Relaxed point defects in ScFeGa5 (P4/mmm)

Each is one defect in a periodic cell, named by the atoms that it adds and removes. Nearby atoms may have rearranged, and its site needn't be the most stable one. Unless it was free, the lattice is the bulk crystal's, which may come from another functional.

One interstitial H atom (Fe2Ga10HSc2, net moment 0.6 μB), relaxed in r2SCAN with the lattice free:
15
Lattice="-4.059 4.059 0 -8.2756 -0.1576 0 20.6891 0.3939 6.6461" pbc="T T T"
Ga -2.061 2.029 0.041
Ga 0.09 2.111 1.935
Ga -6.202 3.938 1.935
Ga 2.01 0.049 1.991
Ga 4.136 2.175 1.991
Fe 4.088 0.097 3.289
Fe 8.158 0.244 3.289
H 7.085 1.316 3.289
Ga 10.286 0.207 4.586
Ga 4.136 2.175 4.586
Ga 8.366 2.269 4.642
Ga 10.35 4.253 4.642
Ga 14.49 2.344 6.536
Sc 12.367 0.252 6.628
Sc 16.505 0.33 6.595
